Relaxed point defects in LaPbTaMgO6 (R3)

Each is one defect in a periodic cell, named by the atoms that it adds and removes. Nearby atoms may have rearranged, and its site needn't be the most stable one. Unless it was free, the lattice is the bulk crystal's, which may come from another functional.

N in place of one O atom (La6Mg6NO35Pb6Ta6, charge -1), loosely relaxed in r2SCAN:
60
Lattice="0 3.2813 9.2166 0 9.844 0 -8.5251 4.922 0" pbc="T T T"
Ta -0.019 0.062 0.117
Ta -2.86 4.925 0.088
Ta -5.655 9.855 0.069
N -0.299 1.627 1.148
O -4.108 3.884 1.147
O -3.159 6.565 1.104
O -1.281 8.722 1.086
O -4.114 9.267 1.098
O -5.957 11.471 1.127
O -6.96 14.153 1.099
O -1.309 4.413 1.165
O -6.926 8.82 1.151
Pb -8.51 11.515 1.348
Pb -2.726 11.49 1.334
Pb -5.73 6.562 1.374
Mg -0.005 3.31 2.401
Mg -2.844 8.205 2.364
Mg -5.675 13.12 2.382
O -5.257 5.016 3.44
O -1.563 6.967 3.435
O -8.084 9.942 3.449
O -2.414 9.948 3.421
O -7.401 12.661 3.448
O -1.733 2.827 3.472
O -7.225 7.005 3.466
O -4.538 7.726 3.454
O -4.447 11.895 3.508
La -2.843 4.946 3.625
La -5.691 9.838 3.623
La -0.002 9.883 3.602
Ta -5.671 6.568 4.686
Ta -0.004 6.568 4.679
Ta -2.853 11.494 4.678
O -1.276 5.513 5.72
O -4.116 5.995 5.722
O -5.96 8.188 5.735
O -0.289 8.195 5.721
O -4.095 10.403 5.737
O -6.961 10.927 5.712
O -1.299 10.909 5.719
O -3.144 13.105 5.747
O -6.943 15.334 5.706
Pb -8.514 8.169 6.044
Pb -2.827 8.216 5.987
Pb -5.684 13.126 5.975
Mg -2.841 4.926 6.988
Mg -5.676 9.842 6.978
Mg -8.52 14.752 6.974
O -4.404 8.595 8.049
O -7.386 9.334 8.018
O -1.572 13.503 8.028
O -4.56 14.29 8.043
O -8.073 16.458 8.003
O -2.391 6.633 8.092
O -1.709 9.345 8.055
O -5.259 11.56 8.055
O -7.241 13.514 8.06
La -2.823 11.478 8.243
La -5.732 6.574 8.264
La -8.509 11.454 8.317

N in place of one O atom (La6Mg6NO35Pb6Ta6, charge +1), loosely relaxed in r2SCAN:
60
Lattice="0 3.2813 9.2166 0 9.844 0 -8.5251 4.922 0" pbc="T T T"
Ta -2.796 4.924 0.056
Ta -0.052 9.82 0.066
Ta -5.678 9.906 0.058
O -1.317 8.658 1.014
O -6.003 11.558 1.031
N -0.645 1.624 1.126
O -3.918 3.592 1.123
O -1.242 4.428 1.117
O -3.959 9.604 1.125
O -3.195 6.484 1.184
O -6.845 8.838 1.211
O -7.053 14.248 1.201
Pb -5.682 6.575 1.284
Pb -8.497 11.491 1.343
Pb -2.753 11.507 1.597
Mg -0.006 3.313 2.387
Mg -2.819 8.22 2.373
Mg -5.658 13.113 2.35
O -4.305 11.793 3.295
O -5.222 5.001 3.409
O -7.248 6.97 3.437
O -4.553 7.764 3.411
O -2.33 9.967 3.415
O -1.739 2.834 3.463
O -1.531 7.034 3.476
O -8.112 9.923 3.488
O -7.294 12.601 3.515
La -2.815 4.973 3.623
La -8.453 14.746 3.6
La -5.718 9.832 3.655
Ta -5.665 6.573 4.626
Ta -8.498 11.485 4.695
Ta -2.821 11.484 4.74
O -1.269 5.514 5.731
O -4.095 6.018 5.669
O -5.941 8.173 5.741
O -4.138 10.465 5.723
O -3.158 13.127 5.689
O -6.905 15.332 5.716
O -0.285 8.194 5.757
O -7.002 10.907 5.819
O -1.291 10.928 5.758
Pb -2.792 8.146 5.942
Pb -8.514 8.216 5.966
Pb -5.687 13.167 5.954
Mg -2.839 4.921 6.965
Mg -5.675 9.845 7.032
Mg -8.509 14.764 6.983
O -1.543 13.464 7.941
O -2.397 6.68 7.995
O -4.573 14.283 7.97
O -8.076 16.474 8.038
O -1.696 9.351 8.082
O -7.221 13.518 8.059
La -0.023 6.547 8.196
La -5.689 6.555 8.169
O -4.442 8.596 8.169
O -7.381 9.368 8.165
O -5.209 11.536 8.205
La -2.825 11.497 8.229

N in place of one O atom (La6Mg6NO35Pb6Ta6, charge +3), loosely relaxed in r2SCAN:
60
Lattice="0 3.2813 9.2166 0 9.844 0 -8.5251 4.922 0" pbc="T T T"
Ta -2.891 4.921 0.047
Ta -8.518 4.95 0.089
Ta -5.674 9.836 0.072
O -0.299 1.788 0.942
O -3.013 6.735 0.872
O -5.918 11.603 0.922
Pb -5.577 6.569 1.065
O -1.366 4.413 1.221
O -6.943 4.466 1.17
Pb -0.067 6.657 1.243
O -6.959 8.957 1.189
O -4.195 9.374 1.209
Pb -2.756 11.539 1.192
O -1.192 8.986 1.4
O -4.087 4.222 1.538
Mg -8.493 8.188 2.322
Mg -2.892 8.168 2.325
Mg -5.69 13.056 2.299
O -4.594 7.393 3.309
O -1.633 2.541 3.379
La -2.638 4.782 3.438
O -7.318 6.818 3.401
O -7.337 12.576 3.387
O -1.536 6.938 3.453
La -0.212 9.762 3.518
La -5.631 9.872 3.485
O -4.456 11.892 3.527
O -2.666 9.7 3.689
O -8.137 9.808 3.653
N -4.872 4.839 4.612
Ta -5.9 6.734 4.628
Ta -8.499 11.507 4.625
Ta -2.875 11.477 4.681
O -4.163 5.699 5.452
O -0.289 8.323 5.546
O -5.893 8.398 5.553
O -2.953 13.116 5.711
Pb -2.758 8.336 5.79
O -1.306 10.898 5.765
O -6.844 11.181 5.777
Pb -0.126 3.32 5.961
O -1.112 5.657 5.972
O -4.005 10.486 5.961
O -6.882 15.65 6.041
Pb -5.736 13.118 6.091
Mg -0.002 9.842 6.943
Mg -2.81 4.876 6.994
Mg -5.675 9.87 6.974
O -1.684 9.094 7.948
O -7.221 13.455 7.905
O -4.616 14.207 7.85
O -7.394 9.255 7.982
La -0.083 6.552 8.135
La -2.775 11.411 8.057
O -5.257 11.559 8.103
O -1.614 13.52 8.14
La -5.807 6.52 8.16
O -4.542 8.581 8.202
O -2.668 6.482 8.284
O -8.318 16.366 8.284

N in place of one O atom (La6Mg6NO35Pb6Ta6, atomic moments summing to 0.8 μB), loosely relaxed in r2SCAN:
60
Lattice="0 3.2813 9.2166 0 9.844 0 -8.5251 4.922 0" pbc="T T T"
Ta -2.838 4.917 0.067
Ta -0.025 9.811 0.051
Ta -5.67 9.865 0.066
O -1.294 8.703 1.049
O -4.072 3.795 1.115
O -1.291 4.4 1.141
O -3.173 6.53 1.13
O -6.925 8.8 1.139
O -4.082 9.355 1.115
O -5.986 11.492 1.094
O -6.999 14.201 1.128
N -0.384 1.614 1.163
Pb -5.666 6.571 1.343
Pb -8.507 11.482 1.351
Pb -2.786 11.493 1.447
Mg -0.005 3.321 2.404
Mg -2.836 8.206 2.363
Mg -5.675 13.118 2.365
O -5.253 5.014 3.417
O -7.238 6.987 3.444
O -1.552 6.98 3.44
O -4.544 7.731 3.434
O -2.379 9.947 3.416
O -4.381 11.861 3.403
O -1.724 2.833 3.477
O -8.082 9.941 3.457
O -7.367 12.641 3.466
La -2.84 4.949 3.622
La -5.683 9.841 3.634
La -8.507 14.772 3.618
Ta -5.672 6.566 4.665
Ta -8.52 11.494 4.682
Ta -2.84 11.489 4.693
O -1.273 5.499 5.711
O -4.114 5.999 5.703
O -5.958 8.185 5.729
O -0.295 8.186 5.738
O -4.114 10.426 5.724
O -6.981 10.915 5.748
O -1.294 10.918 5.728
O -3.152 13.104 5.733
O -6.934 15.333 5.704
Pb -8.515 8.196 5.986
Pb -2.82 8.193 5.973
Pb -5.692 13.133 5.974
Mg -2.839 4.92 6.978
Mg -5.682 9.841 6.993
Mg -8.52 14.754 6.97
O -2.388 6.649 8.045
O -7.229 13.522 8.044
O -1.554 13.49 8.001
O -4.556 14.285 8.028
O -8.062 16.456 8.009
O -4.412 8.602 8.071
O -7.384 9.349 8.083
O -1.707 9.353 8.063
O -5.249 11.553 8.09
La -5.69 6.564 8.232
La -8.515 11.479 8.241
La -2.846 11.478 8.233

N in place of one O atom (La6Mg6NO35Pb6Ta6, charge +2, atomic moments summing to 0.8 μB), loosely relaxed in r2SCAN:
60
Lattice="0 3.2813 9.2166 0 9.844 0 -8.5251 4.922 0" pbc="T T T"
Ta -2.893 4.904 0.037
Ta -5.681 9.842 0.033
Ta -8.514 14.783 0.108
O -0.257 1.79 0.913
O -3.057 6.703 0.925
O -5.933 11.587 0.989
Pb -5.594 6.631 1.083
O -1.307 4.419 1.155
Pb -0.028 6.609 1.231
O -4.15 9.395 1.174
Pb -2.791 11.529 1.192
O -6.953 14.265 1.178
O -6.862 8.949 1.329
O -1.219 8.999 1.387
O -4.03 4.115 1.49
Mg -8.486 8.167 2.302
Mg -2.901 8.184 2.342
Mg -5.669 13.063 2.322
O -1.643 2.515 3.337
O -4.678 7.57 3.29
La -2.527 4.799 3.413
O -7.37 6.813 3.429
La -5.664 9.859 3.419
O -1.538 6.996 3.471
O -4.456 11.874 3.535
O -7.295 12.584 3.469
La -0.229 9.73 3.557
O -8.241 9.82 3.599
O -2.674 9.708 3.709
N -4.782 5.028 4.336
Ta -5.917 6.759 4.616
Ta -8.478 11.486 4.663
Ta -2.869 11.486 4.689
O -4.111 5.771 5.334
O -0.296 8.298 5.614
O -5.873 8.383 5.596
O -2.922 13.168 5.643
O -1.265 10.907 5.723
Pb -2.779 8.335 5.801
O -6.969 11.019 5.818
Pb -5.727 13.122 5.935
Pb -0.133 3.34 6
O -1.175 5.651 5.952
O -3.98 10.559 6.035
O -6.819 15.552 6.005
Mg -2.83 4.878 6.969
Mg -0.008 9.839 6.965
Mg -5.686 9.857 6.977
O -4.584 14.196 7.927
O -7.386 9.207 7.986
O -1.734 9.173 7.953
La -0.069 6.523 8.104
La -2.818 11.424 8.121
O -7.297 13.477 8.074
O -1.598 13.503 8.104
La -5.813 6.515 8.19
O -2.637 6.503 8.229
O -4.541 8.554 8.203
O -5.34 11.454 8.238
O -8.292 16.361 8.266
